Relaxed structures from a DFT study of gaseous Se(OEt); name: ethoxoselenium

They can include metastable forms and fragments. An ion may have rearranged or come apart. Learned potentials proposed many of the starting structures.

The neutral form of Se(OEt) (2 C, 5 H, 1 O and 1 Se atoms, doublet), relaxed in ωB97X-D3(BJ):
9
pbc="F F F"
Se -1.754 1.23 1.484
C 0.278 -0.929 -0.117
C 0.246 0.58 -0.249
O -1.097 1.083 -0.141
H 1.299 -1.296 -0.255
H -0.364 -1.393 -0.869
H -0.065 -1.231 0.875
H 0.873 1.057 0.509
H 0.584 0.898 -1.238

The cation of Se(OEt) (2 C, 5 H, 1 O and 1 Se atoms, charge +1, triplet), relaxed in ωB97X-D3(BJ):
9
pbc="F F F"
Se -2.059 0.917 1.217
C 0.243 -0.901 -0.079
C 0.376 0.588 -0.239
O -0.93 1.287 0.048
H 1.197 -1.356 -0.359
H -0.528 -1.308 -0.735
H 0.042 -1.182 0.96
H 1.085 1.05 0.448
H 0.574 0.906 -1.261

The anion of Se(OEt) (2 C, 5 H, 1 O and 1 Se atoms, charge -1, singlet), relaxed in ωB97X-D3(BJ):
9
pbc="F F F"
Se -2.4 -0.234 1.803
C 0.7 0.018 -0.883
C -0.043 0.055 0.448
O -1.383 -0.251 0.224
H 0.62 -0.975 -1.336
H 0.269 0.744 -1.578
H 1.762 0.254 -0.743
H 0.062 1.052 0.911
H 0.412 -0.663 1.153
